Relaxed surfaces of TbB3O6 (C2/c)

Miller indices refer to the conventional cell with roughly a = 9.7 Å, b = 8.0 Å, c = 6.2 Å, beta = 126.4°. A slab's termination, or an adsorbate's site, needn't be the most stable one. Unless it was free, the lattice is the bulk crystal's, which may come from another functional.

A (010) slab (18 B, 36 O and 6 Tb atoms), relaxed in r2SCAN:
60
Lattice="6.1778 0 0 -0.523 7.7732 0 0 0 26.3549" pbc="T T F"
O 1.625 1.69 7.926
O 0.941 6.083 7.926
O 3.466 3.106 7.982
O 5.278 4.667 7.982
B 2.961 1.828 8.077
B -0.395 5.945 8.077
O 3.648 0.722 8.538
O 5.095 7.052 8.538
Tb 1.283 3.887 8.835
B 4.372 3.887 8.824
B 4.633 0 9.319
Tb 1.544 0 9.532
O 5.307 3.097 9.634
O 3.436 4.676 9.634
O 5.479 0.822 10.224
O 3.265 6.951 10.224
O 1.721 2.332 10.464
O 0.845 5.441 10.464
B 5.179 2.139 10.619
B 3.564 5.634 10.619
B 2.115 2.128 11.709
B 0.451 5.645 11.709
O 4.816 2.319 11.89
O 3.928 5.454 11.89
O 2.429 0.801 12.054
O 0.137 6.973 12.054
O 2.236 3.085 12.696
O 0.33 4.689 12.696
Tb 4.633 0 12.811
B 1.544 0 12.927
B 1.283 3.887 13.428
Tb 4.372 3.887 13.544
O 0.592 0.802 13.659
O 1.974 6.971 13.659
O 0.399 3.086 14.301
O 2.167 4.687 14.301
O 4.189 1.568 14.465
O 4.555 6.206 14.465
B 0.712 1.759 14.646
B 1.854 6.014 14.646
B 3.826 1.748 15.736
B 4.918 6.026 15.736
O 1.106 1.554 15.891
O 1.46 6.219 15.891
O 3.526 3.065 16.131
O 5.218 4.709 16.131
O 3.698 0.79 16.721
O 5.046 6.984 16.721
Tb 1.283 3.887 16.823
B 4.372 3.887 17.036
Tb 1.544 0 17.52
B 4.633 0 17.531
O 5.357 3.165 17.817
O 3.387 4.608 17.817
B -0.133 2.058 18.278
B 2.699 5.715 18.278
O 5.539 0.781 18.372
O 1.203 2.197 18.429
O 1.363 5.576 18.429
O 3.205 6.992 18.372

A (10-1) slab (24 B, 48 O and 8 Tb atoms), relaxed in r2SCAN:
80
Lattice="7.7908 0 0 0 7.9916 0 0 0 26.4629" pbc="T T F"
O 3.246 1.535 7.799
O 7.142 2.461 7.799
B 2.395 0.476 7.894
O 1.001 0.691 7.9
O 4.896 3.304 7.9
B 6.29 3.52 7.894
O 6.612 4.844 7.979
O 2.716 7.143 7.979
B 0.237 1.732 8.638
B 4.133 2.264 8.638
Tb 4.291 5.593 8.633
Tb 0.396 6.394 8.633
O 1.95 4.702 8.742
O 5.845 7.286 8.742
B 5.973 0.522 9.271
B 2.077 3.474 9.271
O 4.975 1.444 9.523
O 1.08 2.552 9.523
O 7.27 0.901 9.66
O 3.374 3.095 9.66
O 5.238 4.951 10.65
O 7.543 5.421 10.737
O 3.648 6.566 10.737
O 1.343 7.036 10.65
B 6.531 4.507 10.975
B 2.636 7.481 10.975
O 2.756 0.715 11.451
O 6.651 3.28 11.451
B 4.466 5.763 11.627
B 0.57 6.225 11.627
Tb 0.454 1.638 11.708
Tb 4.349 2.358 11.708
O 5.95 0.77 12.138
O 2.055 3.226 12.138
B 2.34 4.495 12.383
B 6.236 7.492 12.383
O 3.712 4.82 12.471
O 1.43 5.529 12.548
O 5.326 6.458 12.548
O 7.607 7.167 12.471
O 3.709 1.533 13.915
O 7.604 2.462 13.915
O 1.428 0.825 13.992
O 5.323 3.171 13.992
B 2.799 0.499 14.08
B 6.695 3.497 14.08
O 6.98 4.765 14.325
O 3.085 7.222 14.325
B 0.674 1.767 14.836
B 4.569 2.229 14.836
Tb 4.686 5.634 14.755
Tb 0.791 6.354 14.755
O 2.384 4.711 15.012
O 6.279 7.276 15.012
B 6.399 0.511 15.488
B 2.504 3.485 15.488
O 5.387 1.425 15.726
O 1.492 2.571 15.726
O 7.692 0.956 15.813
O 3.797 3.04 15.813
O 5.661 4.897 16.803
O 1.765 7.09 16.803
O 0.164 5.44 16.94
O 4.06 6.548 16.94
B 6.958 4.517 17.192
B 3.062 7.47 17.192
O 3.19 0.706 17.721
O 7.085 3.29 17.721
Tb 0.849 1.597 17.83
Tb 4.744 2.398 17.83
B 4.902 5.728 17.825
B 1.007 6.259 17.825
O 6.319 0.848 18.484
O 2.423 3.147 18.484
B 2.745 4.472 18.569
O 4.139 4.687 18.563
O 0.244 7.3 18.563
B 6.64 7.516 18.569
O 1.893 5.531 18.664
O 5.789 6.456 18.664
